Relaxed surfaces of ZnZr6N3 (P21/m)

Miller indices refer to the conventional cell with roughly a = 10.1 Å, b = 3.3 Å, c = 10.4 Å, beta = 108.5°. A slab's termination, or an adsorbate's site, needn't be the most stable one. Unless it was free, the lattice is the bulk crystal's, which may come from another functional.

A (20-1) slab (12 N, 4 Zn and 24 Zr atoms), relaxed in RPBE:
40
Lattice="3.2732 0 0 0 20.0522 0 0 0 23.6008" pbc="T T F"
Zn 2.455 3.687 7.589
Zr 0.818 12.386 7.598
Zr 2.455 15.257 7.983
N 2.455 19.723 8.193
Zr 0.818 1.158 8.263
Zr 0.818 9.058 8.3
N 2.455 7.503 8.378
Zr 0.818 6.025 8.535
Zr 0.818 18.138 8.505
N 2.455 13.116 8.839
N 0.818 15.997 9.323
Zr 2.455 11.088 10
Zr 0.818 13.88 10.219
Zr 2.455 3.112 10.32
N 0.818 1.571 10.434
N 0.818 9.572 10.49
Zr 2.455 19.954 10.589
Zr 2.455 8.005 10.832
Zr 2.455 16.576 10.854
Zn 0.818 5.532 11.245
Zn 2.455 12.703 12.356
Zr 0.818 1.659 12.747
Zr 0.818 10.23 12.768
Zr 0.818 18.333 13.012
N 2.455 8.663 13.11
N 2.455 16.664 13.167
Zr 0.818 15.123 13.281
Zr 2.455 4.355 13.382
Zr 0.818 7.147 13.601
N 2.455 2.238 14.278
N 0.818 5.119 14.762
Zr 2.455 0.097 15.096
Zr 2.455 12.21 15.065
N 0.818 10.732 15.223
Zr 2.455 9.177 15.301
Zr 2.455 17.077 15.338
N 0.818 18.564 15.408
Zr 0.818 2.978 15.618
Zr 2.455 5.849 16.003
Zn 0.818 14.548 16.012

A (20-1) slab with H added as an adsorbate (1 H, 24 N, 8 Zn and 48 Zr atoms), relaxed in RPBE with the first 40 atoms held:
81
Lattice="6.5463 0 0 0 20.0522 0 0 0 23.6008" pbc="T T F"
Zn 2.455 3.687 6.339
Zn 5.728 3.687 6.339
Zr 0.818 12.386 6.348
Zr 4.091 12.386 6.348
Zr 2.455 15.257 6.733
Zr 5.728 15.257 6.733
N 2.455 19.723 6.943
N 5.728 19.723 6.943
Zr 0.818 1.158 7.013
Zr 4.091 1.158 7.013
Zr 0.818 9.058 7.05
Zr 4.091 9.058 7.05
N 2.455 7.503 7.128
N 5.728 7.503 7.128
Zr 0.818 6.025 7.285
Zr 4.091 6.025 7.285
Zr 0.818 18.138 7.255
Zr 4.091 18.138 7.255
N 2.455 13.116 7.589
N 5.728 13.116 7.589
N 0.818 15.997 8.073
N 4.091 15.997 8.073
Zr 2.455 11.088 8.75
Zr 5.728 11.088 8.75
Zr 0.818 13.88 8.969
Zr 4.091 13.88 8.969
Zr 2.455 3.112 9.07
Zr 5.728 3.112 9.07
N 0.818 1.571 9.184
N 4.091 1.571 9.184
N 0.818 9.572 9.24
N 4.091 9.572 9.24
Zr 2.455 19.954 9.339
Zr 5.728 19.954 9.339
Zr 2.455 8.005 9.582
Zr 5.728 8.005 9.582
Zr 2.455 16.576 9.604
Zr 5.728 16.576 9.604
Zn 0.818 5.532 9.995
Zn 4.091 5.532 9.995
Zn 2.451 12.708 11.1
Zn 5.732 12.708 11.1
Zr 0.818 1.641 11.49
Zr 4.091 1.639 11.516
Zr 0.818 10.239 11.515
Zr 4.091 10.238 11.514
Zr 4.092 18.323 11.749
Zr 0.818 18.348 11.783
N 2.456 8.671 11.858
N 5.727 8.671 11.858
N 2.455 16.673 11.914
N 5.728 16.672 11.914
Zr 0.818 15.124 12.03
Zr 4.092 15.116 12.031
Zr 2.449 4.351 12.126
Zr 5.734 4.352 12.126
Zr 4.091 7.146 12.347
Zr 0.818 7.153 12.346
N 2.452 2.225 13.039
N 5.731 2.225 13.039
N 4.091 5.125 13.501
N 0.818 5.152 13.507
Zr 2.454 12.223 13.812
Zr 5.729 12.222 13.812
Zr 2.445 0.102 13.911
Zr 5.737 0.102 13.911
Zr 2.455 9.195 14.041
Zr 5.728 9.195 14.041
N 0.818 10.744 13.975
N 4.091 10.745 13.968
Zr 2.458 17.068 14.083
Zr 5.724 17.069 14.084
N 4.091 18.577 14.136
N 0.818 18.524 14.167
Zr 0.818 2.973 14.353
Zr 4.092 3.003 14.367
Zr 2.456 5.851 14.741
Zr 5.727 5.851 14.74
Zn 0.818 14.554 14.764
Zn 4.092 14.553 14.767
H 0.818 1.018 15.009

A (20-1) slab with H added as an adsorbate (1 H, 24 N, 8 Zn and 48 Zr atoms), relaxed in RPBE with the first 40 atoms held:
81
Lattice="6.5463 0 0 0 20.0522 0 0 0 23.6008" pbc="T T F"
Zn 2.455 3.687 6.339
Zn 5.728 3.687 6.339
Zr 0.818 12.386 6.348
Zr 4.091 12.386 6.348
Zr 2.455 15.257 6.733
Zr 5.728 15.257 6.733
N 2.455 19.723 6.943
N 5.728 19.723 6.943
Zr 0.818 1.158 7.013
Zr 4.091 1.158 7.013
Zr 0.818 9.058 7.05
Zr 4.091 9.058 7.05
N 2.455 7.503 7.128
N 5.728 7.503 7.128
Zr 0.818 6.025 7.285
Zr 4.091 6.025 7.285
Zr 0.818 18.138 7.255
Zr 4.091 18.138 7.255
N 2.455 13.116 7.589
N 5.728 13.116 7.589
N 0.818 15.997 8.073
N 4.091 15.997 8.073
Zr 2.455 11.088 8.75
Zr 5.728 11.088 8.75
Zr 0.818 13.88 8.969
Zr 4.091 13.88 8.969
Zr 2.455 3.112 9.07
Zr 5.728 3.112 9.07
N 0.818 1.571 9.184
N 4.091 1.571 9.184
N 0.818 9.572 9.24
N 4.091 9.572 9.24
Zr 2.455 19.954 9.339
Zr 5.728 19.954 9.339
Zr 2.455 8.005 9.582
Zr 5.728 8.005 9.582
Zr 2.455 16.576 9.604
Zr 5.728 16.576 9.604
Zn 0.818 5.532 9.995
Zn 4.091 5.532 9.995
Zn 2.455 12.707 11.099
Zn 5.728 12.706 11.101
Zr 0.818 1.659 11.498
Zr 4.092 1.659 11.498
Zr 0.82 10.234 11.512
Zr 4.09 10.234 11.512
N 5.728 8.669 11.849
Zr 0.817 18.333 11.767
Zr 4.093 18.333 11.767
N 2.455 8.655 11.857
N 2.455 16.666 11.916
N 5.728 16.663 11.915
Zr 0.818 15.121 12.032
Zr 4.092 15.121 12.032
Zr 2.455 4.347 12.133
Zr 5.728 4.358 12.114
Zr 0.811 7.135 12.363
Zr 4.099 7.135 12.363
N 2.455 2.205 13.012
N 5.728 2.235 13.039
N 0.815 5.108 13.523
N 4.095 5.108 13.523
Zr 2.455 0.101 13.847
Zr 5.728 0.085 13.842
Zr 2.455 12.212 13.81
Zr 5.728 12.226 13.814
Zr 2.455 9.187 14.04
Zr 5.728 9.205 14.028
N 0.82 10.744 13.973
N 4.09 10.744 13.973
Zr 2.455 17.08 14.089
Zr 5.728 17.071 14.091
N 0.816 18.563 14.16
N 4.094 18.563 14.16
Zr 0.818 2.989 14.358
Zr 4.092 2.989 14.358
Zr 2.455 5.856 14.755
Zr 5.728 5.86 14.762
Zn 0.838 14.552 14.765
Zn 4.072 14.552 14.765
H 5.728 3.817 15.501

A (20-1) slab with N added as an adsorbate (25 N, 8 Zn and 48 Zr atoms), relaxed in RPBE with the first 40 atoms held:
81
Lattice="6.5463 0 0 0 20.0522 0 0 0 23.6008" pbc="T T F"
Zn 2.455 3.687 6.339
Zn 5.728 3.687 6.339
Zr 0.818 12.386 6.348
Zr 4.091 12.386 6.348
Zr 2.455 15.257 6.733
Zr 5.728 15.257 6.733
N 2.455 19.723 6.943
N 5.728 19.723 6.943
Zr 0.818 1.158 7.013
Zr 4.091 1.158 7.013
Zr 0.818 9.058 7.05
Zr 4.091 9.058 7.05
N 2.455 7.503 7.128
N 5.728 7.503 7.128
Zr 0.818 6.025 7.285
Zr 4.091 6.025 7.285
Zr 0.818 18.138 7.255
Zr 4.091 18.138 7.255
N 2.455 13.116 7.589
N 5.728 13.116 7.589
N 0.818 15.997 8.073
N 4.091 15.997 8.073
Zr 2.455 11.088 8.75
Zr 5.728 11.088 8.75
Zr 0.818 13.88 8.969
Zr 4.091 13.88 8.969
Zr 2.455 3.112 9.07
Zr 5.728 3.112 9.07
N 0.818 1.571 9.184
N 4.091 1.571 9.184
N 0.818 9.572 9.24
N 4.091 9.572 9.24
Zr 2.455 19.954 9.339
Zr 5.728 19.954 9.339
Zr 2.455 8.005 9.582
Zr 5.728 8.005 9.582
Zr 2.455 16.576 9.604
Zr 5.728 16.576 9.604
Zn 0.818 5.532 9.995
Zn 4.091 5.532 9.995
Zn 2.462 12.709 11.106
Zn 5.72 12.709 11.107
Zr 0.818 1.666 11.492
Zr 4.092 1.663 11.501
Zr 0.819 10.244 11.506
Zr 4.092 10.229 11.515
Zr 0.818 18.337 11.765
Zr 4.092 18.335 11.765
N 2.453 8.682 11.881
N 5.73 8.683 11.881
N 2.456 16.67 11.916
N 5.728 16.669 11.916
Zr 0.818 15.129 12.031
Zr 4.093 15.125 12.037
Zr 2.465 4.354 12.119
Zr 5.717 4.354 12.119
Zr 4.091 7.145 12.337
Zr 0.818 7.156 12.335
N 2.457 2.25 13.039
N 5.726 2.25 13.039
N 0.818 5.073 13.483
N 4.091 5.136 13.534
Zr 2.454 0.107 13.844
Zr 5.73 0.104 13.845
Zr 2.466 12.202 13.813
Zr 5.719 12.214 13.815
N 0.817 10.747 13.931
N 4.094 10.721 13.975
Zr 2.392 9.139 14.079
Zr 5.792 9.144 14.078
Zr 2.455 17.086 14.088
Zr 5.729 17.08 14.09
N 0.817 18.572 14.158
N 4.094 18.573 14.158
Zr 0.818 2.983 14.373
Zr 4.092 3.013 14.377
Zr 2.401 5.965 14.711
Zr 5.782 5.968 14.711
N 0.818 7.63 14.73
Zn 0.85 14.54 14.764
Zn 4.061 14.544 14.768

A (100) slab (12 N, 4 Zn and 24 Zr atoms), relaxed in r2SCAN:
40
Lattice="3.2509 0 0 0 10.2993 0 0 0 33.2672" pbc="T T F"
Zr 0.813 8.697 7.797
Zn 0.813 3.319 8.152
N 2.438 7.374 8.465
Zr 2.438 0.895 8.608
Zr 0.813 6.131 9.43
N 0.813 9.986 9.52
Zr 2.438 3.552 10.452
Zr 2.438 8.678 10.475
N 0.813 4.858 11.326
Zr 0.813 0.975 11.37
N 2.438 2.25 12.311
Zr 2.438 6.108 12.295
Zr 0.813 3.51 13.148
Zr 0.813 8.627 13.436
Zr 2.438 0.913 14.157
N 2.438 7.306 14.388
Zr 0.813 6.064 15.139
N 0.813 10.096 15.272
Zn 2.438 3.41 15.544
Zr 2.438 8.879 16.231
Zr 0.813 1.421 17.036
Zn 0.813 6.889 17.723
N 2.438 0.203 17.995
Zr 2.438 4.235 18.128
N 0.813 2.993 18.88
Zr 0.813 9.387 19.11
Zr 2.438 1.673 19.831
Zr 2.438 6.789 20.119
Zr 0.813 4.191 20.973
N 0.813 8.049 20.956
N 2.438 5.442 21.941
Zr 2.438 9.324 21.897
Zr 0.813 1.621 22.792
Zr 0.813 6.747 22.815
N 2.438 0.313 23.747
Zr 2.438 4.168 23.837
Zr 0.813 9.404 24.659
N 0.813 2.925 24.802
Zn 2.438 6.98 25.115
Zr 2.438 1.602 25.471

A (20-1) slab (18 N, 6 Zn and 36 Zr atoms), relaxed in r2SCAN:
60
Lattice="3.2509 0 0 0 19.8513 0 0 0 28.4841" pbc="T T F"
Zn 2.438 3.652 7.493
Zr 0.813 12.229 7.711
Zr 2.438 15.062 8.047
Zr 0.813 1.109 8.121
N 2.438 19.486 8.109
N 2.438 7.451 8.411
Zr 0.813 8.994 8.379
Zr 0.813 5.969 8.463
Zr 0.813 17.907 8.47
N 2.438 12.962 8.95
N 0.813 15.792 9.376
Zr 2.438 3.093 10.119
Zr 2.438 10.961 10.111
N 0.813 1.542 10.246
Zr 0.813 13.714 10.328
Zr 2.438 19.713 10.486
N 0.813 9.445 10.586
Zr 2.438 7.882 10.877
Zr 2.438 16.422 10.864
Zn 0.813 5.496 11.115
Zr 0.813 1.667 12.509
Zn 2.438 12.556 12.451
Zr 0.813 10.064 12.881
Zr 0.813 18.131 12.986
Zr 2.438 4.33 13.128
N 2.438 8.547 13.186
Zr 0.813 15.055 13.334
N 2.438 16.512 13.252
Zr 0.813 7.036 13.606
N 2.438 2.251 13.973
N 0.813 4.988 14.511
Zr 2.438 0.203 14.878
N 0.813 10.578 15.232
Zr 2.438 12.035 15.15
N 0.813 18.544 15.298
Zr 0.813 2.91 15.357
Zr 2.438 8.96 15.498
Zr 2.438 17.027 15.603
Zr 2.438 5.572 15.975
Zn 0.813 14.535 16.033
Zn 2.438 1.744 17.369
Zr 0.813 10.668 17.62
Zr 0.813 19.209 17.607
N 2.438 17.646 17.898
Zr 0.813 7.377 17.998
N 2.438 5.697 18.238
Zr 2.438 13.377 18.156
Zr 0.813 4.146 18.365
Zr 0.813 16.13 18.373
N 2.438 11.299 19.108
N 0.813 14.129 19.534
Zr 2.438 1.27 20.021
Zr 2.438 9.183 20.014
Zr 2.438 18.097 20.105
N 0.813 19.64 20.073
Zr 2.438 6.13 20.363
N 0.813 7.605 20.375
Zr 0.813 12.028 20.437
Zr 2.438 14.861 20.773
Zn 0.813 3.588 20.991

A (30-1) slab (24 N, 8 Zn and 48 Zr atoms), relaxed in r2SCAN with the first 40 atoms held:
80
Lattice="3.2509 0 0 0 29.3031 0 0 0 30.072" pbc="T T F"
Zr 0.813 2.652 12.045
N 0.813 19.813 11.993
Zr 2.438 5.41 12.117
Zr 0.813 8.168 12.06
Zr 2.438 18.36 12.506
Zr 2.438 13.323 12.777
N 0.813 11.9 13.097
Zr 0.813 28.796 13.091
Zn 0.813 16 13.272
N 2.438 3.519 13.357
N 0.813 6.309 13.359
Zn 2.438 23.132 13.444
Zr 2.438 10.335 13.625
N 2.438 27.231 13.62
Zr 0.813 25.808 13.939
Zr 0.813 20.772 14.211
Zr 0.813 4.418 14.6
Zr 2.438 1.66 14.656
Zr 2.438 7.177 14.671
N 2.438 19.318 14.723
N 0.813 0.247 15.349
Zr 0.813 12.389 15.401
Zr 0.813 17.906 15.416
Zr 2.438 15.147 15.472
Zr 2.438 28.097 15.861
Zr 2.438 23.06 16.133
Zr 0.813 9.231 16.447
N 0.813 21.637 16.452
Zn 0.813 25.737 16.628
N 2.438 13.257 16.713
N 0.813 16.046 16.715
Zn 2.438 3.566 16.8
N 2.438 7.666 16.975
Zr 2.438 20.072 16.981
Zr 0.813 6.243 17.295
Zr 0.813 1.206 17.566
Zr 2.438 11.397 18.012
Zr 0.813 14.156 17.955
Zr 2.438 16.914 18.027
N 2.438 29.056 18.079
Zr 0.813 1.331 7.827
N 2.438 29.182 8.046
Zr 0.813 27.697 8.647
Zr 2.438 24.889 8.69
Zr 0.813 22.075 8.766
Zr 2.438 3.484 9.411
N 0.813 2.053 9.864
Zn 0.813 5.916 9.851
Zr 0.813 18.995 9.881
N 2.438 22.996 9.898
N 0.813 25.823 9.906
Zn 2.438 13.551 10.072
N 2.438 17.468 10.208
Zr 2.438 0.495 10.35
Zr 0.813 16.029 10.565
Zr 0.813 11.103 11.077
Zr 0.813 23.944 11.16
Zr 2.438 21.22 11.321
Zr 2.438 26.698 11.279
N 2.438 9.663 11.388
N 0.813 9.903 18.684
Zr 0.813 22.171 18.793
Zr 0.813 27.648 18.751
Zr 2.438 24.925 18.912
Zr 2.438 8.463 18.995
Zr 2.438 3.537 19.507
Zr 0.813 19.07 19.722
N 0.813 2.098 19.864
Zn 0.813 6.014 20
Zr 2.438 0.571 20.191
Zn 2.438 13.649 20.221
N 2.438 17.513 20.208
N 2.438 23.045 20.166
N 0.813 25.873 20.174
Zr 0.813 16.082 20.661
Zr 2.438 26.793 21.306
Zr 2.438 21.172 21.425
Zr 0.813 23.98 21.382
N 0.813 19.687 22.026
Zr 2.438 18.235 22.245

A (10-1) slab (12 N, 4 Zn and 24 Zr atoms), relaxed in r2SCAN with the first 18 atoms held:
40
Lattice="3.2509 0 0 0 11.9008 0 0 0 30.6065" pbc="T T F"
Zr 2.438 2.531 11.722
N 2.438 4.799 11.697
Zr 2.438 7.06 11.739
Zr 0.813 4.841 13.23
Zr 0.813 9.37 13.248
N 0.813 7.102 13.272
N 2.438 10.927 13.472
Zr 0.813 0.515 13.869
Zn 2.438 2.897 14.566
Zr 2.438 7.079 14.845
Zr 2.438 10.277 15.762
N 0.813 11.867 16.208
Zr 0.813 4.828 16.485
Zr 2.438 1.322 16.747
N 2.438 6.183 17.023
Zr 0.813 7.774 17.469
Zr 0.813 10.972 18.386
Zn 0.813 3.253 18.665
Zr 2.438 4.385 7.57
N 0.813 5.858 7.901
Zr 0.813 10.589 8.276
Zr 2.438 7.235 8.502
N 2.438 0.029 8.742
Zr 0.813 1.552 9.21
Zr 0.813 4.816 10.079
Zn 0.813 9 10.382
Zr 2.438 11.352 11.132
N 0.813 0.987 11.487
Zr 2.438 5.602 19.307
N 0.813 7.132 19.649
Zr 2.438 8.741 19.926
N 2.438 10.982 19.965
Zr 2.438 1.33 20.09
Zr 0.813 10.939 21.526
N 0.813 1.337 21.65
Zr 0.813 3.716 21.622
N 2.438 5.259 21.734
Zr 0.813 6.75 21.816
Zn 2.438 8.918 22.832
Zr 2.438 1.369 23.038
